Relaxed surfaces of GeSi7 (P1)

Miller indices refer to the conventional cell with roughly a = 6.7 Å, b = 10.2 Å, c = 10.2 Å, alpha = 81.8°, beta = 83.7°, gamma = 70.9°. A slab's termination, or an adsorbate's site, needn't be the most stable one. Unless it was free, the lattice is the bulk crystal's, which may come from another functional.

A (01-1) slab (8 Ge and 56 Si atoms), relaxed in r2SCAN with the first 24 atoms held:
64
Lattice="6.6978 0 0 2.233 14.8101 0 0 0 25.8728" pbc="T T F"
Si 6.699 2.055 10.655
Si 5.59 5.726 10.667
Si 4.467 9.421 10.67
Si 3.36 13.102 10.659
Ge 0.001 0.008 11.905
Si 5.611 3.722 11.909
Si 4.454 7.398 11.881
Si 3.351 11.099 11.902
Ge 3.35 3.032 12.328
Si 2.235 6.731 12.322
Si 7.828 10.415 12.295
Si 6.665 14.151 12.309
Si 7.845 8.422 13.545
Si 3.347 0.99 13.583
Si 2.224 4.737 13.582
Ge 6.691 12.11 13.555
Si 1.124 0.338 14.002
Si 6.703 4.038 13.974
Ge 5.582 7.743 13.97
Si 4.426 11.438 13.973
Si 6.701 2.024 15.211
Si 5.578 5.692 15.218
Si 4.441 9.445 15.222
Si 3.347 13.128 15.215
Ge 1.053 5.073 6.815
Si 4.754 14.764 6.989
Si 4.399 7.363 7.243
Si 3.201 11.062 7.192
Si 6.632 7.152 7.558
Si 4.947 12.464 7.575
Ge 0.354 0.037 7.777
Si 5.939 3.955 7.818
Si 5.606 1.761 8.576
Si 4.364 5.445 8.605
Si 3.472 9.117 8.555
Si 2.189 12.676 8.591
Si 3.381 0.982 8.956
Si 2.155 4.73 9.006
Si 7.929 8.435 9.004
Si 6.682 12.091 9.066
Si 2.224 2.681 10.177
Si 6.695 10.048 10.241
Si 1.126 6.402 10.289
Si 5.584 13.818 10.276
Si 4.474 1.326 15.596
Si 2.218 8.74 15.589
Si 3.357 5.046 15.66
Si 7.827 12.458 15.68
Si 3.425 3.004 16.856
Si 2.166 6.708 16.872
Si 7.874 10.411 16.858
Si 6.616 14.105 16.894
Si 1.232 2.302 17.263
Si 6.593 6.108 17.323
Si 5.657 9.733 17.27
Si 4.343 13.515 17.339
Si 6.42 3.87 18.013
Si 4.133 11.28 18.046
Si 5.657 0.646 18.305
Si 3.433 8.043 18.323
Si 1.189 0.425 18.699
Ge 5.719 7.836 18.832
Si 4.65 2.725 18.876
Ge 2.318 10.129 19.02

A (010) slab (16 Ge and 112 Si atoms), relaxed in r2SCAN with the first 70 atoms held:
128
Lattice="10.231 0 0 1.4619 13.3156 0 0 0 33.109" pbc="T T F"
Ge 2.185 2.014 11.602
Ge 2.916 8.671 11.602
Si 10.197 1.113 11.741
Si 10.928 7.771 11.741
Si 4.39 5.135 12.206
Si 5.121 11.793 12.206
Si 2.194 4.291 12.355
Si 2.925 10.949 12.355
Si 5.855 1.601 12.804
Si 6.585 8.259 12.804
Si 3.675 0.71 12.958
Si 4.406 7.368 12.958
Si 8.016 4.747 13.383
Si 8.747 11.404 13.383
Si 5.844 3.843 13.544
Si 6.575 10.501 13.544
Si 9.494 1.173 13.986
Si 10.225 7.831 13.986
Si 7.307 0.319 14.151
Si 8.038 6.977 14.151
Si 1.489 4.353 14.598
Si 2.22 11.011 14.598
Ge 9.5 3.449 14.749
Ge 10.231 10.107 14.749
Si 2.909 0.812 15.18
Si 3.64 7.47 15.18
Si 1.46 6.585 15.347
Si 2.191 13.243 15.347
Si 5.126 3.9 15.788
Si 5.857 10.558 15.788
Si 2.938 3.046 15.914
Si 3.669 9.703 15.914
Si 6.611 0.407 16.403
Si 7.342 7.064 16.403
Ge 5.121 6.175 16.555
Ge 5.852 12.833 16.555
Si 8.754 3.535 17.03
Si 9.485 10.193 17.03
Si 6.577 2.642 17.156
Si 7.308 9.3 17.156
Si 10.227 0.009 17.594
Si 10.958 6.667 17.594
Si 8.775 5.776 17.763
Si 9.506 12.434 17.763
Ge 2.195 3.128 18.194
Ge 2.926 9.786 18.194
Si 10.201 2.239 18.358
Si 10.932 8.897 18.358
Si 4.385 6.259 18.834
Si 5.116 12.917 18.834
Si 2.198 5.408 18.934
Si 2.929 12.065 18.934
Si 5.851 2.725 19.403
Si 6.582 9.382 19.403
Si 3.674 1.836 19.576
Si 4.405 8.494 19.576
Si 8.024 5.861 20.004
Si 8.755 12.519 20.004
Si 5.843 4.964 20.159
Si 6.574 11.622 20.159
Si 9.488 2.326 20.604
Si 10.219 8.984 20.604
Si 7.302 1.444 20.753
Si 8.033 8.102 20.753
Ge 1.454 5.464 21.206
Ge 2.185 12.121 21.206
Si 9.466 4.563 21.346
Si 10.197 11.221 21.346
Si 2.928 1.927 21.81
Si 3.659 8.585 21.81
Ge 7.946 10.018 7.183
Si 9.278 0.217 7.279
Si 8.267 4.966 7.683
Si 9.059 12.064 7.983
Si 9.963 6.453 8.061
Si 9.331 2.691 8.173
Ge 3.898 6.408 8.156
Si 9.944 8.856 8.154
Ge 4.4 12.851 8.201
Si 1.866 9.855 8.459
Si 1.273 3.284 8.613
Si 2.014 12.201 8.648
Si 1.729 5.541 8.747
Si 6.059 9.587 9.099
Si 2.894 1.744 9.234
Si 3.771 8.622 9.201
Si 4.874 2.885 9.676
Si 7.356 5.836 9.755
Si 5.073 5.189 9.903
Si 7.89 12.655 9.874
Si 5.73 11.752 9.951
Si 8.77 2.469 10.456
Si 7.275 8.133 10.525
Si 9.447 9.063 10.472
Si 6.581 1.57 10.56
Si 0.737 5.538 10.974
Si 1.43 12.181 10.975
Si 9.455 11.339 11.144
Si 8.777 4.679 11.199
Si 0.734 1.096 21.953
Si 1.45 7.754 22.006
Si 5.131 5.096 22.384
Si 5.853 11.729 22.376
Si 2.95 4.149 22.497
Si 3.67 10.819 22.573
Si 6.616 1.519 23.049
Si 7.398 8.149 23.02
Si 5.191 7.36 23.093
Si 4.429 0.644 23.15
Si 9.463 11.488 23.596
Si 8.779 4.728 23.659
Si 7.355 10.421 23.693
Si 6.579 3.784 23.796
Si 10.204 1.057 24.226
Si 10.761 7.733 24.249
Si 10.524 3.336 24.525
Si 11.005 9.989 24.469
Ge 7.92 0.318 24.767
Si 2.449 4.333 24.796
Ge 8.565 6.891 24.765
Si 2.936 10.723 24.887
Si 4.834 4.913 25.024
Si 3.204 13.014 25.019
Si 2.324 6.578 25.176
Si 4.51 7.295 25.334
Si 5.825 11.015 25.344
Si 3.946 0.035 25.407
Ge 4.381 9.533 26.514

A (100) slab (8 Ge and 56 Si atoms), relaxed in r2SCAN with the first 32 atoms held:
64
Lattice="10.231 0 0 -1.4625 10.1261 0 0 0 24.1879" pbc="T T F"
Si 5.84 0.839 10.116
Si 9.511 2.109 10.119
Si 2.917 3.374 10.122
Ge 6.573 4.649 10.123
Si 0.014 5.882 10.105
Si 7.279 8.448 10.1
Si 0.752 9.725 10.111
Si 3.642 7.176 10.152
Si 8.037 0.429 10.869
Si 1.466 1.688 10.909
Si 5.094 2.929 10.91
Si 8.798 4.212 10.913
Si 2.191 5.48 10.912
Si 5.83 6.785 10.923
Ge -0.732 8.018 10.909
Si 2.924 9.286 10.918
Ge 8.045 0.423 13.268
Si 1.475 1.689 13.272
Si 5.113 2.924 13.265
Si 8.772 4.23 13.271
Si 2.156 5.486 13.271
Si 5.859 6.775 13.274
Si -0.726 8.021 13.31
Si 2.913 9.278 13.278
Si 7.301 2.56 14.041
Si 0.033 0.005 14.078
Si 3.656 1.257 14.074
Si 0.723 3.788 14.063
Ge 4.378 5.06 14.066
Si 8.039 6.335 14.06
Si 1.461 7.594 14.068
Si 5.093 8.85 14.075
Ge 7.357 2.489 6.483
Si 1.381 7.623 6.567
Si 0.034 0.034 6.719
Si 4.424 5.051 7.376
Si 3.627 1.135 7.486
Si 0.639 3.763 7.482
Si 8.022 6.321 7.467
Si 5.124 8.858 7.494
Si 5.924 0.937 7.719
Si 9.41 1.991 7.732
Si 2.908 3.331 7.727
Si 6.639 4.483 7.678
Si 0.074 6.002 7.71
Ge 3.473 7.186 7.707
Si 7.403 8.54 7.694
Si 0.621 9.559 7.724
Si 0.713 3.949 16.445
Si 8.146 6.475 16.449
Si 3.826 1.24 16.46
Ge 7.227 2.438 16.501
Si 4.397 5.09 16.525
Si 1.392 7.503 16.461
Si 5.216 8.996 16.465
Si 8.697 10.018 16.483
Si 9.56 2.115 16.69
Si 6.674 4.722 16.721
Si 3.683 7.286 16.706
Si 0.752 9.718 16.676
Si 2.915 3.34 16.842
Si 7.28 8.422 17.475
Si 5.847 0.784 17.616
Ge -0.029 5.927 17.679

A (001) slab (16 Ge and 112 Si atoms), relaxed in r2SCAN with the first 74 atoms held:
128
Lattice="10.2315 0 0 4.3853 12.6575 0 0 0 34.1067" pbc="T T F"
Si 5.118 2.946 11.366
Si 7.311 9.275 11.366
Si 7.308 2.19 11.836
Si 9.5 8.519 11.836
Si 8.773 4.038 11.999
Si 10.966 10.366 11.999
Si 10.965 3.287 12.463
Si 13.158 9.616 12.463
Si 2.185 5.141 12.632
Si 4.378 11.47 12.632
Si 4.362 4.364 13.091
Si 6.555 10.693 13.091
Ge 5.849 6.242 13.256
Ge 8.042 12.57 13.256
Si 8.07 5.475 13.731
Si 10.263 11.804 13.731
Si 7.326 0.998 13.869
Si 9.519 7.326 13.869
Si 9.507 0.252 14.361
Si 11.7 6.581 14.361
Si 0.734 2.098 14.501
Si 2.926 8.426 14.501
Si 2.908 1.363 15.015
Si 5.101 7.692 15.015
Si 4.349 3.217 15.145
Si 6.542 9.545 15.145
Ge 6.571 2.448 15.628
Ge 8.763 8.777 15.628
Si 8.033 4.34 15.787
Si 10.226 10.669 15.787
Ge 10.238 3.549 16.268
Ge 12.431 9.878 16.268
Si 11.713 5.435 16.421
Si 13.906 11.763 16.421
Si 3.658 4.664 16.868
Si 5.851 10.993 16.868
Si 2.923 0.175 17.053
Si 5.116 6.504 17.053
Si 7.305 5.747 17.529
Si 9.498 12.075 17.529
Si 6.584 1.252 17.71
Si 8.776 7.58 17.71
Si 8.772 0.503 18.167
Si 10.965 6.831 18.167
Si 10.225 2.35 18.347
Si 12.417 8.679 18.347
Si 2.17 1.577 18.792
Si 4.363 7.906 18.792
Ge 3.654 3.458 18.944
Ge 5.847 9.787 18.944
Si 5.877 2.692 19.431
Si 8.069 9.021 19.431
Si 7.319 4.553 19.569
Si 9.512 10.881 19.569
Si 9.505 3.798 20.064
Si 11.698 10.127 20.064
Si 10.964 5.651 20.212
Si 13.157 11.98 20.212
Si 2.915 4.908 20.707
Si 5.108 11.237 20.707
Si 2.194 0.418 20.84
Si 4.386 6.746 20.84
Si 6.58 5.999 21.279
Si 8.772 12.327 21.279
Si 5.85 1.511 21.469
Si 8.042 7.84 21.469
Si 8.039 0.755 21.939
Si 10.232 7.084 21.939
Si 9.505 2.602 22.103
Si 11.697 8.931 22.103
Si 1.465 1.852 22.567
Si 3.658 8.181 22.567
Si 2.916 3.706 22.735
Si 5.109 10.035 22.735
Si 4.001 7.191 7.324
Si 7.781 9.097 7.345
Si 3.764 1.339 7.631
Si 8.089 1.608 7.865
Si 6.195 7.469 7.988
Si 11.478 10.169 8.132
Si 5.789 2.339 8.164
Si 1.93 3.004 8.54
Si 9.792 8.639 8.452
Si 9.747 3.216 8.598
Si 3.355 9.143 8.569
Ge 3.152 5.209 8.753
Ge 4.942 10.806 9.198
Si 7.305 10.412 9.266
Si 5.214 4.203 9.391
Si 8.631 12.412 9.392
Si 6.794 5.87 9.508
Si 8.992 5.103 9.896
Si 10.839 11.57 9.919
Si 7.966 0.742 10.075
Si 10.297 7.049 10.086
Si 10.157 0.017 10.569
Si 2.256 6.389 10.625
Si 1.444 1.901 10.681
Si 3.729 8.233 10.759
Si 3.623 1.113 11.2
Si 5.921 7.407 11.153
Si 5.076 2.88 23.18
Ge 6.489 4.779 23.328
Si 7.287 9.2 23.28
Ge 8.764 11.173 23.365
Si 11.019 10.449 23.766
Si 8.711 4.006 23.874
Si 10.185 5.814 23.934
Si 12.48 12.312 24.03
Si 2.139 5.207 24.429
Si 4.427 11.491 24.479
Si 3.513 7.074 24.648
Si 1.561 0.664 24.653
Si 5.521 5.922 25.216
Si 8.188 12.654 25.199
Si 5.257 1.929 25.305
Ge 9.378 7.566 25.277
Si 7.037 7.796 25.394
Si 9.137 2.413 25.536
Si 10.531 9.535 25.916
Ge 7.38 0.875 26.034
Si 2.653 3.653 26.046
Ge 13.009 9.019 25.998
Si 6.636 9.864 26.343
Ge 0.984 1.944 26.685
Si 4.842 3.945 26.651
Si 4.405 10.702 26.75
Si 8.611 10.959 26.854

A (031) slab (16 Ge and 112 Si atoms), relaxed in r2SCAN with the first 64 atoms held:
128
Lattice="6.6978 0 0 -0.0013 30.9346 0 0 0 24.1942" pbc="T T F"
Si 1.118 1.923 10.128
Ge 4.458 3.86 10.129
Si 1.114 5.808 10.128
Si 4.467 7.743 10.126
Si 1.105 9.639 10.116
Si 4.496 11.593 10.112
Si 1.092 13.557 10.114
Si 4.456 15.447 10.109
Si 1.145 17.41 10.108
Si 4.456 19.367 10.115
Si 4.456 23.195 10.118
Ge 1.116 25.135 10.116
Si 1.118 29.007 10.123
Si 4.461 30.922 10.13
Si 1.112 21.262 10.156
Si 4.462 27.079 10.154
Si 5.595 1.9 10.916
Si 2.193 3.866 10.92
Si 5.591 5.824 10.914
Si 2.24 7.731 10.908
Si 5.584 9.667 10.915
Ge 2.233 11.601 10.912
Si 5.574 13.53 10.911
Si 2.233 15.471 10.874
Ge 5.582 17.407 10.915
Si 2.237 19.337 10.917
Si 5.58 21.277 10.922
Si 2.242 23.176 10.928
Si 5.547 25.131 10.895
Si 2.239 27.096 10.929
Si 5.591 29.002 10.92
Si 2.233 30.93 10.915
Si 5.612 1.926 13.269
Si 2.208 3.89 13.272
Si 5.573 5.78 13.266
Si 2.262 7.743 13.265
Si 5.572 9.7 13.273
Si 2.228 11.594 13.313
Si 5.573 13.528 13.276
Ge 2.233 15.468 13.274
Si 5.579 17.412 13.312
Si 2.235 19.339 13.28
Si 5.577 21.254 13.287
Si 2.233 23.19 13.286
Ge 5.573 25.128 13.287
Si 2.229 27.075 13.286
Si 5.582 29.011 13.283
Si 2.22 30.906 13.273
Si 3.35 5.803 14.032
Si 0.002 -0.001 14.072
Ge 3.349 1.933 14.07
Si 6.691 3.863 14.068
Ge 0 7.74 14.072
Si 3.354 9.669 14.075
Si 6.697 11.61 14.08
Si 3.359 13.509 14.086
Si 6.664 15.464 14.053
Si 3.355 17.429 14.087
Si 0.009 19.335 14.078
Si 3.349 21.263 14.073
Si 0.012 23.168 14.074
Si 3.308 25.133 14.078
Si 0.008 27.092 14.072
Si 3.355 28.998 14.066
Ge 0.02 3.874 6.474
Ge 3.366 13.475 6.522
Si 6.694 19.28 6.544
Si 3.376 9.697 6.643
Si 3.404 25.143 6.563
Si 3.371 29.011 6.589
Si 3.351 1.931 7.445
Si 3.352 5.818 7.441
Si 3.361 17.39 7.438
Si 3.418 21.262 7.438
Si 0.007 7.758 7.497
Si 6.642 11.593 7.519
Si 6.695 15.449 7.49
Si 0.018 23.239 7.457
Si 0.012 27.075 7.489
Si 0.001 30.928 7.509
Si 1.303 25.152 7.647
Si 1.053 2.048 7.738
Si 4.59 3.874 7.672
Si 1.053 5.701 7.738
Si 4.396 7.869 7.739
Si 1.264 9.686 7.714
Si 4.339 11.572 7.724
Si 1.237 13.51 7.721
Si 4.393 15.335 7.725
Si 1.056 17.504 7.719
Si 4.632 19.31 7.723
Ge 1.067 21.132 7.703
Si 4.409 23.341 7.729
Ge 4.347 27.076 7.707
Si 1.283 29.006 7.719
Si 4.392 30.811 7.744
Si 3.432 2.08 16.525
Si 6.54 3.879 16.465
Ge 3.409 5.706 16.477
Si 0.037 7.9 16.533
Si 3.268 9.82 16.483
Si 6.584 11.492 16.478
Si 3.384 13.392 16.477
Ge 0.043 15.589 16.508
Si 3.178 17.42 16.477
Si 0.066 19.225 16.469
Si 3.422 21.383 16.459
Si 6.58 23.21 16.46
Si 3.419 25.044 16.468
Si 0.077 27.2 16.459
Si 3.235 29.03 16.456
Si 0.081 30.853 16.461
Si 1.058 5.836 16.749
Si 4.423 7.835 16.721
Si 1.066 13.468 16.695
Si 1.124 21.275 16.731
Si 1.122 25.148 16.739
Si 4.477 27.09 16.729
Si 4.484 0.028 16.764
Si 1.13 1.967 16.763
Si 4.387 15.461 16.756
Si 4.461 19.332 16.754
Si 1.125 9.746 17.471
Si 4.464 11.576 17.521
Si 4.486 3.873 17.661
Si 1.114 17.448 17.652
Ge 4.473 23.213 17.704
Ge 1.131 29.025 17.708

A (113) slab (16 Ge and 112 Si atoms), relaxed in r2SCAN with the first 64 atoms held:
128
Lattice="10.2315 0 0 -2.922 20.2514 0 0 0 24.1971" pbc="T T F"
Si 5.847 0.844 10.131
Si 9.501 2.107 10.129
Si 2.926 3.368 10.128
Si 6.581 4.63 10.133
Si -0.008 5.902 10.131
Ge 3.657 7.167 10.122
Si 7.326 8.413 10.112
Si 0.734 9.682 10.112
Si 4.349 10.973 10.111
Si 8.033 12.266 10.107
Si 1.482 13.532 10.111
Si 5.116 14.774 10.125
Ge 5.847 18.563 10.126
Si -0.72 19.822 10.121
Si -1.455 16.034 10.157
Si 2.186 17.304 10.161
Si 8.03 0.447 10.931
Si 1.463 1.677 10.882
Si 5.115 2.947 10.913
Si 8.773 4.211 10.91
Si 2.17 5.458 10.917
Si 5.878 6.74 10.916
Si -0.724 8.012 10.911
Si 2.908 9.302 10.924
Ge 6.571 10.547 10.913
Ge 0.007 11.821 10.919
Si 3.658 13.087 10.882
Si 7.305 14.355 10.915
Si 0.733 15.613 10.927
Si 4.363 16.856 10.932
Si -2.162 18.142 10.93
Si 1.467 19.415 10.927
Si 8.031 0.417 13.288
Ge 1.464 1.682 13.28
Si 5.134 2.928 13.27
Si 8.772 4.197 13.269
Si 2.157 5.488 13.269
Si 5.84 6.782 13.265
Si -0.711 8.047 13.268
Si 2.923 9.289 13.283
Si 6.584 10.549 13.314
Si -0.007 11.819 13.319
Ge 3.654 13.078 13.284
Si 7.319 14.338 13.279
Si 0.732 15.611 13.289
Si 4.386 16.873 13.286
Si -2.189 18.134 13.286
Si 1.466 19.397 13.291
Si 1.466 7.602 14.04
Si 6.58 16.444 14.039
Si 3.685 1.255 14.074
Si 7.315 2.527 14.068
Si 0.716 3.817 14.081
Ge 4.378 5.062 14.071
Ge 8.045 6.336 14.077
Si 5.113 8.87 14.073
Si -1.459 10.128 14.085
Si 2.17 11.371 14.09
Si 5.877 12.657 14.087
Si -0.726 13.93 14.084
Si 2.915 15.214 14.088
Si 0 17.714 14.07
Si 3.658 18.977 14.067
Si 7.287 20.224 14.074
Ge 0.76 3.81 6.529
Ge 5.818 12.628 6.545
Si 4.351 5.024 6.627
Si -0.011 17.778 6.556
Si 3.606 19.026 6.571
Si -1.463 10.171 6.8
Si 2.178 11.361 6.786
Si 10.202 0.022 7.473
Si 3.615 1.333 7.531
Si 7.281 2.552 7.503
Si 8.016 6.348 7.499
Si 1.429 7.647 7.503
Si 5.049 8.898 7.495
Si -0.804 13.887 7.515
Si 2.864 15.244 7.51
Si 6.484 16.477 7.482
Si 5.859 0.734 7.729
Si 9.567 2.234 7.738
Si 2.882 3.522 7.734
Si 6.41 4.69 7.741
Si 0.029 5.807 7.742
Si 3.67 7.041 7.66
Si 7.341 8.552 7.717
Si 0.673 9.823 7.727
Si 4.319 11.084 7.719
Si 7.91 12.161 7.717
Si 1.464 13.402 7.711
Si 5.099 14.638 7.735
Ge -1.408 16.17 7.711
Ge 2.113 17.474 7.699
Si 5.655 18.631 7.666
Si -0.705 19.731 7.724
Si 3.722 1.163 16.455
Si 7.242 2.431 16.454
Si 0.725 3.939 16.483
Si 4.368 5.204 16.54
Si 8.227 6.291 16.539
Ge 1.541 7.448 16.496
Si 5.056 8.726 16.461
Si -1.468 10.249 16.483
Si 2.194 11.498 16.491
Si 5.953 12.716 16.482
Si -0.652 13.777 16.487
Si 2.982 15.031 16.481
Ge 6.537 16.325 16.497
Si 0.015 17.826 16.457
Si 3.614 19.092 16.46
Si -2.762 20.232 16.459
Si 9.53 2.123 16.688
Si 2.974 3.347 16.689
Si 6.609 4.644 16.741
Si 7.349 8.427 16.732
Si 0.776 9.673 16.703
Si 4.452 10.96 16.673
Si -1.358 15.97 16.679
Si 2.252 17.217 16.662
Si 5.862 18.583 16.694
Si 8.052 12.263 17.466
Si 1.477 13.513 17.477
Si 5.088 14.676 17.484
Si 0.051 5.901 17.632
Si 3.682 7.19 17.624
Ge 5.828 0.853 17.668
Ge -0.672 19.858 17.657

A (12-2) slab (16 Ge and 112 Si atoms), relaxed in r2SCAN with the first 64 atoms held:
128
Lattice="13.9432 0 0 4.2909 14.8614 0 0 0 24.205" pbc="T T F"
Si 11.8 0.616 10.124
Si 1.607 1.577 10.121
Si 5.35 2.504 10.112
Ge 9.115 3.405 10.131
Si 12.878 4.334 10.142
Si 2.681 5.267 10.129
Si 6.434 6.194 10.133
Si 10.188 7.124 10.137
Si 13.94 8.059 10.139
Si 3.744 8.98 10.131
Ge 7.509 9.905 10.138
Si 4.799 12.667 10.122
Si 8.591 13.595 10.107
Si 12.367 14.536 10.114
Si 11.271 10.834 10.163
Si 15.013 11.757 10.156
Ge 5.906 0.312 10.914
Si 9.666 1.206 10.925
Si 13.407 2.162 10.91
Si 3.217 3.106 10.914
Si 6.939 4.036 10.925
Si 10.748 4.976 10.925
Si 14.483 5.892 10.91
Si 4.288 6.816 10.89
Si 8.049 7.711 10.941
Si 11.796 8.666 10.926
Si 15.553 9.594 10.93
Si 5.331 10.525 10.937
Si 9.14 11.468 10.939
Si 12.876 12.382 10.927
Si 16.617 13.31 10.895
Ge 6.429 14.237 10.919
Si 5.895 0.301 13.313
Si 9.625 1.211 13.279
Si 13.417 2.14 13.264
Si 3.25 3.081 13.272
Si 6.974 4.021 13.282
Si 10.724 4.982 13.278
Si 14.467 5.91 13.269
Ge 4.289 6.811 13.289
Si 8.051 7.74 13.299
Si 11.798 8.673 13.286
Si 15.551 9.6 13.29
Si 5.362 10.53 13.294
Si 9.114 11.464 13.296
Si 12.861 12.386 13.288
Ge 16.626 13.311 13.295
Si 6.445 14.24 13.32
Si 13.405 10.222 14.047
Si 0.023 0.012 14.096
Si 3.759 0.926 14.084
Si 7.5 1.854 14.052
Ge 11.255 2.781 14.076
Ge 1.08 3.718 14.071
Si 4.84 4.612 14.082
Si 8.581 5.568 14.067
Si 12.334 6.511 14.071
Si 16.056 7.442 14.082
Si 5.922 8.381 14.082
Si 9.657 9.297 14.068
Si 3.223 11.117 14.098
Si 6.969 12.072 14.083
Si 10.726 13 14.087
Si 14.448 13.931 14.094
Ge 13.943 0.012 6.492
Ge 12.323 6.498 6.498
Si 5.88 8.311 6.611
Si 10.737 13.09 6.589
Si 7.45 1.847 6.739
Si 4.861 4.656 6.737
Si 3.313 11.134 7.305
Si 13.366 10.163 7.365
Si 6.994 12.091 7.437
Si 14.398 14.05 7.44
Si 3.783 0.982 7.519
Si 11.244 2.811 7.479
Si 1.076 3.723 7.477
Si 8.513 5.602 7.504
Si 2.15 7.437 7.476
Si 9.59 9.266 7.462
Si 11.91 0.607 7.735
Si 1.524 1.467 7.738
Si 5.437 2.59 7.717
Si 8.997 3.339 7.673
Si 2.81 5.234 7.728
Si 6.302 6.251 7.724
Si 3.898 8.936 7.734
Si 7.358 9.811 7.678
Ge 11.184 10.993 7.707
Ge 15.027 11.792 7.706
Si 4.821 12.831 7.733
Si 8.724 13.616 7.719
Si 12.173 14.611 7.723
Si 12.838 4.468 7.754
Si 10.292 7.075 7.752
Si 13.849 7.939 7.754
Si 8.526 5.718 16.449
Si 0.075 0.079 16.492
Si 3.608 0.831 16.491
Ge 7.496 1.701 16.512
Si 11.235 2.772 16.54
Si 1.095 3.537 16.529
Si 4.901 4.729 16.471
Si 12.183 6.518 16.452
Si 2.231 7.51 16.484
Si 5.791 8.271 16.477
Si 9.64 9.152 16.454
Ge 13.471 10.318 16.509
Si 17.049 11.068 16.478
Si 7.047 12.163 16.478
Si 10.683 13.129 16.491
Si 14.357 13.821 16.478
Si 11.75 0.525 16.73
Si 5.249 2.451 16.679
Si 9.03 3.483 16.713
Si 2.656 5.236 16.699
Si 13.927 8.01 16.69
Si 7.438 9.879 16.655
Si 11.171 10.881 16.671
Si 4.786 12.656 16.659
Si 12.898 4.35 16.835
Si 3.772 9.012 17.434
Si 15.062 11.821 17.526
Si 8.589 13.648 17.452
Si 12.34 14.457 17.548
Si 1.618 1.502 17.603
Ge 6.448 6.212 17.631
Ge 10.148 7.09 17.671

A (111) slab (16 Ge and 112 Si atoms), relaxed in r2SCAN with the first 44 atoms held:
128
Lattice="11.6007 0 0 -5.1581 19.8023 0 0 0 25.2934" pbc="T T F"
Si 7.078 1.085 10.655
Si -0.007 6.041 10.688
Si 4.499 10.986 10.655
Si -2.586 15.942 10.688
Si 9.67 4.784 11.225
Si 2.562 9.768 11.207
Si 7.091 14.685 11.225
Si -0.017 19.669 11.207
Ge 5.165 4.36 11.398
Si -1.961 9.306 11.377
Ge 2.586 14.261 11.398
Si -4.54 19.208 11.377
Si 3.197 3.096 11.933
Si 7.727 8.044 11.933
Si 0.618 12.998 11.933
Si 5.148 17.945 11.933
Si 10.338 2.702 12.11
Ge 3.218 7.643 12.109
Si 7.759 12.603 12.11
Ge 0.639 17.544 12.109
Ge 8.377 1.428 12.646
Si 1.265 6.354 12.648
Ge 5.798 11.329 12.646
Si -1.314 16.255 12.648
Si 3.883 1.028 12.818
Si 8.391 5.958 12.828
Si 1.304 10.929 12.818
Si 5.812 15.859 12.828
Si 6.466 4.713 13.382
Ge -0.651 9.646 13.357
Si 3.887 14.614 13.382
Ge -3.23 19.547 13.357
Si 1.929 4.272 13.533
Si 6.459 9.204 13.547
Si -0.65 14.174 13.533
Si 3.88 19.105 13.547
Si -0.004 3.029 14.075
Si 4.53 7.971 14.093
Si -2.583 12.93 14.075
Si 1.951 17.872 14.093
Si 7.076 2.622 14.272
Si -0.001 7.52 14.254
Si 4.497 12.523 14.272
Si -2.58 17.422 14.254
Ge 0.895 0.149 6.889
Si 6.732 0.31 7.202
Si -0.328 5.054 7.337
Si -2.898 15.253 7.265
Ge 2.526 8.092 7.368
Si 5.21 2.252 7.778
Si 5.327 4.664 7.757
Si 2.905 12.064 7.836
Si -4.181 17.401 7.775
Si 3.913 9.926 7.971
Si 10.046 3.294 8.057
Si 9.734 6.631 8.153
Si 7.519 13.509 8.182
Ge 0.388 18.306 8.161
Si 2.915 1.397 8.262
Si 7.391 6.193 8.32
Si 0.858 15.958 8.309
Si 10.583 1.043 8.423
Si 7.95 11.176 8.35
Si 3.41 6.028 8.506
Si 0.948 11.456 8.789
Si 5.521 16.646 8.826
Si 8.402 0.085 8.934
Si 5.976 9.967 9.033
Si -1.231 14.98 8.999
Si 1.345 4.888 9.067
Si 1.252 9.191 9.205
Si 8.347 4.27 9.34
Si 5.696 14.379 9.274
Si -1.41 19.305 9.339
Si 6.334 3.131 9.774
Si -0.777 8.058 9.752
Si 3.838 13.052 9.759
Si 1.936 2.748 9.936
Si 6.467 7.757 9.911
Si -0.672 12.779 9.919
Si 3.793 17.755 9.931
Si -3.265 17.992 9.87
Si -2.576 11.444 10.449
Si 1.907 16.391 10.389
Si 0.006 1.527 10.511
Si 4.548 6.502 10.499
Si 7.082 16.205 14.736
Si 5.219 1.331 14.784
Si 9.706 6.192 14.828
Si 2.54 11.224 14.779
Si 0.772 1.032 14.995
Si 5.257 5.971 14.971
Si -2.097 10.809 14.952
Si 2.54 15.736 14.966
Si 3.393 4.641 15.388
Si 0.598 14.429 15.536
Si 5.304 19.506 15.461
Si 7.613 9.529 15.557
Si 3.099 9.07 15.726
Si 7.753 14.179 15.685
Si 0.793 19.059 15.746
Si 10.337 4.033 15.832
Si 5.827 12.962 16.226
Si -1.312 18.05 16.232
Si 8.235 2.811 16.321
Si 1.079 7.831 16.307
Si 5.81 17.389 16.327
Si 4.199 2.711 16.398
Si 1.188 12.271 16.432
Si 8.619 7.537 16.461
Si -0.515 10.59 16.615
Si 8.64 0.458 16.693
Ge 1.61 5.48 16.706
Si 6.879 5.81 16.653
Ge -1.006 15.762 16.76
Si 1.992 1.698 16.946
Si 3.71 16.452 16.917
Si 4.205 10.532 17.18
Si 6.441 10.862 17.19
Si 4.057 14.102 17.3
Si 0.464 3.637 17.538
Si 6.366 3.72 17.522
Si -3.785 17.425 17.545
Si 2.274 18.531 17.631
Si -3.024 15.155 17.712
Ge -0.823 8.52 17.815
Ge -2.422 19.313 18.11
Ge 2.819 12.291 18.236
